Relaxed structures: I41/amd Sn(110) on Pnma LaAsTe(001)

5 cells of Sn(110) on 2 of LaAsTe(001), with [1-10] along [010]; the film is strained by +1.4% and −0.8% in the plane and −0.1% along its normal. The learned potential PET-MAD placed the film on the substrate, for up to three pairs of terminations. DFT then relaxed up to 6 Å on each side of the interface, with the rest of the substrate held and the rest of the film rigid, and the same atoms of each slab alone.

The interface (As20La20Sn30Te20), relaxed in r2SCAN+rVV10:
90
Lattice="-8.3667 0 0 -4.1834 -7.8981 0 0 0 50.4" pbc="T T F"
Te -7.319 -4.642 6.897
Te -3.135 -4.642 6.897
La -9.404 -2.45 7.485
La -5.221 -2.45 7.485
As -9.415 -7.299 8.119
As -5.231 -7.299 8.119
As -7.319 -0.664 9.032
As -3.136 -0.664 9.032
La -7.321 -5.771 10.181
La -3.137 -5.771 10.181
Te -9.412 -3.367 10.428
Te -5.228 -3.367 10.428
La -7.321 -1.764 12.245
La -3.138 -1.764 12.245
Te -9.413 -7.169 12.298
Te -5.229 -7.169 12.298
As -7.321 -4.647 13.46
As -3.138 -4.647 13.46
As -9.413 -3.251 14.259
As -5.229 -3.251 14.259
Te -7.321 -0.729 15.421
Te -3.138 -0.729 15.421
La -9.413 -6.134 15.474
La -5.229 -6.134 15.474
La -9.413 -2.185 17.425
La -5.229 -2.185 17.425
Te -7.321 -4.678 17.478
Te -3.138 -4.678 17.478
As -9.413 -7.2 18.64
As -5.229 -7.2 18.64
As -7.321 -0.698 19.439
As -3.138 -0.698 19.439
Te -9.413 -3.22 20.601
Te -5.229 -3.22 20.601
La -7.321 -5.713 20.654
La -3.138 -5.713 20.654
La -7.321 -1.764 22.605
La -3.138 -1.764 22.605
Te -9.413 -7.169 22.658
Te -5.229 -7.169 22.658
As -7.321 -4.647 23.82
As -3.138 -4.647 23.82
As -9.413 -3.251 24.619
As -5.229 -3.251 24.619
La -9.413 -6.134 25.834
La -5.229 -6.134 25.834
Te -7.321 -0.729 25.781
Te -3.138 -0.729 25.781
Te -7.321 -4.636 27.807
Te -3.136 -4.646 27.811
La -9.43 -2.18 27.785
La -5.213 -2.176 27.786
As -9.392 -7.217 28.966
As -5.277 -7.197 28.953
As -7.355 -0.627 29.682
As -3.128 -0.666 29.831
La -7.374 -5.713 30.892
La -3.154 -5.739 30.917
Te -5.253 -3.301 30.951
Te -9.521 -3.259 31.067
Sn -7.616 -1.151 32.487
Sn -9.266 -7.374 33.184
Sn -5.305 -6.785 33.283
Sn -4.336 -2.32 33.542
Sn -9.088 -4.364 33.869
Sn -3.523 -4.97 34.789
Sn -1.691 -1.587 34.774
Sn -6.693 -2.916 35.289
Sn -7.338 -6.897 35.524
Sn -10.914 -7.706 35.659
Sn -4.815 -4.151 37.402
Sn -9.044 -2.5 37.437
Sn -4.891 -7.243 37.473
Sn -9.112 -5.473 37.461
Sn -4.772 -1.08 37.467
Sn -11.131 -6.447 39.465
Sn -6.947 -4.867 39.465
Sn -2.764 -3.287 39.465
Sn -6.947 -1.708 39.465
Sn -2.764 -0.128 39.465
Sn -9.038 -7.245 41.589
Sn -4.854 -5.666 41.589
Sn -9.038 -4.086 41.589
Sn -4.854 -2.507 41.589
Sn -0.671 -0.927 41.589
Sn -6.946 -6.45 43.554
Sn -2.763 -4.871 43.554
Sn -6.946 -3.291 43.554
Sn -2.763 -1.712 43.554
Sn -6.946 -0.132 43.554

The strained slab of I41/amd Sn(110) alone (Sn30), relaxed in r2SCAN+rVV10:
30
Lattice="-8.3667 0 0 -4.1834 -7.8981 0 0 0 24" pbc="T T F"
Sn -8.769 -7.711 6.831
Sn -4.584 -6.131 6.831
Sn -8.769 -4.551 6.831
Sn -4.586 -2.972 6.834
Sn -8.768 -1.393 6.831
Sn -11.055 -7.878 8.755
Sn -6.872 -6.298 8.754
Sn -2.688 -4.718 8.756
Sn -6.873 -3.139 8.756
Sn -2.688 -1.559 8.756
Sn -4.783 -7.535 10.984
Sn -8.966 -5.956 10.983
Sn -4.783 -4.376 10.983
Sn -8.966 -2.796 10.984
Sn -4.782 -1.217 10.983
Sn -11.179 -6.37 13.012
Sn -6.995 -4.79 13.012
Sn -2.812 -3.211 13.012
Sn -6.995 -1.631 13.012
Sn -2.812 -0.052 13.012
Sn -9.086 -7.169 15.135
Sn -4.902 -5.589 15.135
Sn -9.086 -4.01 15.135
Sn -4.902 -2.43 15.135
Sn -0.719 -0.85 15.135
Sn -6.994 -6.374 17.1
Sn -2.811 -4.794 17.1
Sn -6.994 -3.215 17.1
Sn -2.811 -1.635 17.1
Sn -6.994 -0.055 17.1
